Relaxed structures: Ca2Co3Au

In Ca2Co3Au, every Au atom was replaced by Cu, Zn, Ag or Pt. Each began in the structure of Ca2Co3Au, and the atoms and the lattice relaxed within its symmetry.

Ca2Co3Au (R-3m), spin-polarized, relaxed in WC (SIESTA):
{"group": "R-3m", "cell": {"a": 5.014, "c": 13.461}, "sites": [["Au", "3a", 0, 0, 0], ["Ca", "6c", 0, 0, 0.3805], ["Co", "9d", 0, 0.5, 0.5]]}

Ca2Co3Cu (R-3m), spin-polarized, relaxed in PBEsol (our DFT code):
{"group": "R-3m", "cell": {"a": 4.943, "c": 12.859}, "sites": [["Ca", "6c", 0, 0, 0.3777], ["Co", "9d", 0, 0.5, 0.5], ["Cu", "3a", 0, 0, 0]]}

Ca2Co3Cu (R-3m), spin-polarized, relaxed in HSE06 (our DFT code):
{"group": "R-3m", "cell": {"a": 5.123, "c": 14.101}, "sites": [["Ca", "6c", 0, 0, 0.3778], ["Co", "9d", 0, 0.5, 0.5], ["Cu", "3a", 0, 0, 0]]}

Ca2Co3Zn (R-3m), spin-polarized, relaxed in r2SCAN (our DFT code):
{"group": "R-3m", "cell": {"a": 5.084, "c": 13.331}, "sites": [["Ca", "6c", 0, 0, 0.3804], ["Co", "9d", 0, 0.5, 0.5], ["Zn", "3a", 0, 0, 0]]}

Ca2Co3Zn (R-3m), spin-polarized, relaxed in HSE06 (our DFT code) (doubtful):
{"group": "R-3m", "cell": {"a": 5.259, "c": 13.994}, "sites": [["Ca", "6c", 0, 0, 0.3779], ["Co", "9d", 0, 0.5, 0.5], ["Zn", "3a", 0, 0, 0]]}

Ca2Co3Ag (R-3m), spin-polarized, relaxed in HSE06 (our DFT code):
{"group": "R-3m", "cell": {"a": 5.194, "c": 14.663}, "sites": [["Ag", "3a", 0, 0, 0], ["Ca", "6c", 0, 0, 0.3813], ["Co", "9d", 0, 0.5, 0.5]]}

Ca2Co3Pt (R-3m), spin-polarized, relaxed in PBEsol (our DFT code):
{"group": "R-3m", "cell": {"a": 4.967, "c": 13.24}, "sites": [["Ca", "6c", 0, 0, 0.3777], ["Co", "9d", 0, 0.5, 0.5], ["Pt", "3a", 0, 0, 0]]}

Ca2Co3Pt (R-3m), spin-polarized, relaxed in LDA (VASP) (doubtful):
{"group": "R-3m", "cell": {"a": 4.906, "c": 12.852}, "sites": [["Ca", "6c", 0, 0, 0.378], ["Co", "9d", 0, 0.5, 0.5], ["Pt", "3a", 0, 0, 0]]}

Ca2Co3Pt (R-3m), spin-polarized, relaxed in HSE06 (our DFT code):
{"group": "R-3m", "cell": {"a": 5.155, "c": 14.32}, "sites": [["Ca", "6c", 0, 0, 0.3774], ["Co", "9d", 0, 0.5, 0.5], ["Pt", "3a", 0, 0, 0]]}

Ca2Co3Pt (R-3m), spin-polarized, relaxed in WC (SIESTA):
{"group": "R-3m", "cell": {"a": 4.967, "c": 13.277}, "sites": [["Ca", "6c", 0, 0, 0.3777], ["Co", "9d", 0, 0.5, 0.5], ["Pt", "3a", 0, 0, 0]]}

Ca2Co3Cu (R-3m), held on the lattice of Ca2Co3Au, spin-polarized, relaxed in r2SCAN (our DFT code):
{"group": "R-3m", "cell": {"a": 5.053, "c": 13.934}, "sites": [["Ca", "6c", 0, 0, 0.3793], ["Co", "9d", 0, 0.5, 0.5], ["Cu", "3a", 0, 0, 0]]}

Ca2Co3Cu (R-3m), held on the lattice of Ca2Co3Au, spin-polarized, relaxed in PBEsol (our DFT code):
{"group": "R-3m", "cell": {"a": 5.008, "c": 13.401}, "sites": [["Ca", "6c", 0, 0, 0.3794], ["Co", "9d", 0, 0.5, 0.5], ["Cu", "3a", 0, 0, 0]]}

Ca2Co3Cu (R-3m), held on the lattice of Ca2Co3Au, spin-polarized, relaxed in HSE06 (our DFT code):
{"group": "R-3m", "cell": {"a": 5.171, "c": 14.392}, "sites": [["Ca", "6c", 0, 0, 0.3789], ["Co", "9d", 0, 0.5, 0.5], ["Cu", "3a", 0, 0, 0]]}
